Relaxed structures: I4/mcm CuAl2(101) on Cmmm BiTi8O7(010)

2 cells of CuAl2(101) on 2 of BiTi8O7(010), with [010] along [001]; the film is strained by +1.7% and +0.6% in the plane and −1.1% along its normal. The learned potential PET-MAD placed the film on the substrate, for up to three pairs of terminations. DFT then relaxed up to 6 Å on each side of the interface, with the rest of the substrate held and the rest of the film rigid, and the same atoms of each slab alone.

The interface (28 Al, 4 Bi, 14 Cu, 28 O and 32 Ti atoms), relaxed in r2SCAN+rVV10:
106
Lattice="6.0243 0 0 0 7.7975 0 0 0 43.2" pbc="T T F"
O 1.508 2.413 7.372
O 4.52 2.413 7.372
O 1.51 5.392 7.373
O 4.522 5.392 7.373
Ti 0.003 1.487 8.185
Ti 3.015 1.487 8.185
Ti 0.004 6.32 8.185
Ti 3.016 6.32 8.185
O 1.508 0.005 8.28
O 4.52 0.005 8.28
Ti 1.509 3.904 8.585
Ti 4.521 3.904 8.585
Ti 1.507 0.005 10.268
Ti 4.519 0.005 10.268
O 1.509 3.905 10.618
O 4.521 3.905 10.618
Ti 0.004 2.479 10.73
Ti 3.016 2.479 10.73
Ti 0.005 5.33 10.73
Ti 3.017 5.33 10.73
O 1.51 1.419 11.632
O 4.522 1.419 11.632
O 1.511 6.388 11.633
O 4.523 6.388 11.633
O 0 0 13.638
O 3.012 0 13.638
Ti 1.506 1.369 13.638
Ti 4.518 1.369 13.638
Bi 0 3.899 13.638
Bi 3.012 3.899 13.638
Ti 1.506 6.428 13.638
Ti 4.518 6.428 13.638
O 1.506 1.374 15.647
O 4.518 1.374 15.647
O 1.506 6.423 15.647
O 4.518 6.423 15.647
Ti 0 2.465 16.505
Ti 3.012 2.465 16.505
Ti 0 5.332 16.505
Ti 3.012 5.332 16.505
O 1.506 3.899 16.605
O 4.518 3.899 16.605
Ti 1.506 0 17.066
Ti 4.518 0 17.066
Ti 1.493 3.898 18.598
Ti 4.529 3.89 18.61
Ti 3.017 1.437 19.14
Ti 3.019 6.355 19.136
O 1.514 7.792 19.058
O 4.513 7.791 19.063
Ti 6.019 1.425 19.158
Ti 6.022 6.354 19.161
O 1.502 2.488 19.97
O 4.513 2.492 19.999
O 1.531 5.305 19.989
O 4.497 5.287 19.991
O 0.042 3.898 21.759
O 2.976 3.841 21.907
Bi 3.047 0.009 22.003
Ti 1.517 2.463 21.996
Ti 1.5 5.173 22.026
Ti 4.569 2.63 22.098
Ti 4.542 5.215 22.07
Bi 0.005 7.761 22.072
Al 0.16 2.336 24.412
Al 3.033 6.002 24.37
Cu 1.451 0.131 24.484
Cu 4.431 4.013 24.557
Al 0.345 5.569 24.733
Al 3.453 1.744 24.833
Al 5.407 0.177 26.041
Al 2.371 4.034 26.078
Cu 1.44 1.696 26.407
Cu 4.457 5.632 26.399
Al 2.435 7.189 26.72
Al 5.403 3.292 26.823
Al 3.501 1.73 27.904
Al 0.519 5.651 27.879
Cu 1.461 3.26 28.267
Cu 4.482 7.168 28.256
Al 0.49 0.876 28.595
Al 3.501 4.791 28.608
Al 5.427 3.263 29.762
Al 2.415 7.162 29.762
Cu 4.458 0.892 30.114
Cu 1.446 4.791 30.114
Al 2.41 2.419 30.468
Al 5.422 6.318 30.468
Al 0.477 0.908 31.607
Al 3.489 4.807 31.607
Cu 4.468 2.448 31.942
Cu 1.456 6.347 31.942
Al 3.49 0.073 32.306
Al 0.478 3.971 32.306
Al 2.432 2.434 33.427
Al 5.444 6.333 33.427
Cu 1.424 0.116 33.795
Cu 4.436 4.015 33.795
Al 5.448 1.714 34.157
Al 2.436 5.613 34.157
Al 3.44 0.19 35.287
Al 0.428 4.089 35.287
Cu 1.47 1.755 35.684
Cu 4.482 5.654 35.684
Al 3.079 3.58 35.891
Al 0.066 7.479 35.891

The strained slab of I4/mcm CuAl2(101) alone (28 Al and 14 Cu atoms), relaxed in r2SCAN+rVV10:
42
Lattice="6.0243 0 0 0 7.7975 0 0 0 25.6" pbc="T T F"
Al 0.096 2.179 6.956
Al 3.109 6.078 6.956
Cu 1.46 0.102 7.228
Cu 4.473 4.001 7.228
Al 3.436 1.683 7.616
Al 0.424 5.582 7.616
Al 5.43 0.16 8.742
Al 2.417 4.059 8.742
Cu 1.427 1.724 9.115
Cu 4.439 5.622 9.115
Al 5.438 3.281 9.432
Al 2.425 7.18 9.432
Al 3.494 1.738 10.583
Al 0.482 5.637 10.583
Cu 1.464 3.28 10.96
Cu 4.476 7.179 10.96
Al 0.492 0.901 11.298
Al 3.504 4.799 11.298
Al 5.428 3.281 12.447
Al 2.416 7.18 12.447
Cu 4.459 0.91 12.799
Cu 1.447 4.809 12.799
Al 2.41 2.437 13.153
Al 5.423 6.336 13.153
Al 0.478 0.926 14.292
Al 3.49 4.825 14.292
Cu 4.469 2.466 14.627
Cu 1.456 6.365 14.627
Al 3.491 0.091 14.991
Al 0.478 3.99 14.991
Al 2.433 2.452 16.112
Al 5.445 6.351 16.112
Cu 1.425 0.134 16.48
Cu 4.437 4.033 16.48
Al 5.448 1.732 16.842
Al 2.436 5.631 16.842
Al 3.44 0.208 17.973
Al 0.428 4.107 17.973
Cu 1.471 1.773 18.37
Cu 4.483 5.672 18.37
Al 3.079 3.598 18.576
Al 0.067 7.497 18.576

The interface (28 Al, 4 Bi, 14 Cu, 28 O and 32 Ti atoms), relaxed in r2SCAN+rVV10:
106
Lattice="6.0243 0 0 0 7.7975 0 0 0 43.2" pbc="T T F"
Bi 0.003 7.787 7.467
Bi 3.015 7.787 7.467
O 3.009 3.889 7.638
O 6.021 3.889 7.638
Ti 1.505 2.537 7.908
Ti 4.517 2.537 7.908
Ti 1.502 5.237 7.913
Ti 4.514 5.237 7.913
O 1.507 2.519 9.801
O 4.519 2.519 9.801
O 1.505 5.274 9.804
O 4.517 5.274 9.804
Ti 3.011 1.415 10.655
Ti 6.023 1.415 10.655
Ti 0 6.378 10.658
Ti 3.012 6.378 10.658
O 1.504 7.796 10.735
O 4.516 7.796 10.735
Ti 1.506 3.896 11.22
Ti 4.518 3.896 11.22
Ti 1.506 0 12.734
Ti 4.518 0 12.734
O 1.506 3.899 13.195
O 4.518 3.899 13.195
Ti 0 2.465 13.295
Ti 3.012 2.465 13.295
Ti 0 5.332 13.295
Ti 3.012 5.332 13.295
O 1.506 1.374 14.153
O 4.518 1.374 14.153
O 1.506 6.423 14.153
O 4.518 6.423 14.153
O 0 0 16.163
O 3.012 0 16.163
Ti 1.506 1.369 16.163
Ti 4.518 1.369 16.163
Bi 0 3.899 16.163
Bi 3.012 3.899 16.163
Ti 1.506 6.428 16.163
Ti 4.518 6.428 16.163
O 1.487 1.41 18.158
O 4.537 1.41 18.157
O 1.484 6.419 18.157
O 4.54 6.417 18.155
Ti 3.012 2.504 19.018
Ti 3.012 5.331 19.009
Ti 0 2.486 19.061
Ti 0 5.347 19.06
O 1.475 3.921 19.162
O 4.549 3.919 19.163
Ti 1.572 0.016 19.559
Ti 4.45 0.013 19.556
Ti 1.568 3.942 21.158
Ti 4.455 3.923 21.162
O 4.603 0.013 21.546
O 1.419 0.022 21.564
Ti 6.02 1.465 21.586
Ti 0.015 6.378 21.585
Ti 3.01 1.384 21.687
Ti 2.996 6.461 21.727
O 1.498 2.521 22.526
O 4.519 2.485 22.535
O 1.444 5.335 22.603
O 4.587 5.373 22.562
Al 4.59 1.795 24.302
Al 1.384 2.12 24.297
Al 4.36 5.913 24.294
Cu 2.887 0.033 24.358
Al 1.686 5.513 24.474
Cu 5.765 3.817 24.858
Al 0.977 0.019 25.938
Al 3.571 4.056 25.915
Cu 2.912 1.674 26.229
Cu 5.868 5.676 26.234
Al 3.857 7.209 26.659
Al 0.917 3.242 26.811
Al 4.973 1.736 27.761
Al 1.955 5.645 27.779
Cu 5.939 7.18 28.11
Cu 2.966 3.245 28.151
Al 4.968 4.798 28.443
Al 1.964 0.897 28.492
Al 0.882 3.277 29.634
Al 3.894 7.176 29.634
Cu 5.938 0.906 29.986
Cu 2.926 4.805 29.986
Al 3.889 2.433 30.34
Al 0.877 6.332 30.34
Al 1.956 0.922 31.48
Al 4.969 4.821 31.48
Cu 5.947 2.462 31.815
Cu 2.935 6.361 31.815
Al 4.97 0.087 32.178
Al 1.957 3.986 32.178
Al 3.911 2.448 33.299
Al 0.899 6.347 33.299
Cu 2.903 0.13 33.668
Cu 5.915 4.029 33.668
Al 0.903 1.728 34.029
Al 3.915 5.627 34.029
Al 4.919 0.204 35.16
Al 1.907 4.103 35.16
Cu 2.95 1.769 35.557
Cu 5.962 5.668 35.557
Al 4.558 3.594 35.763
Al 1.546 7.493 35.763
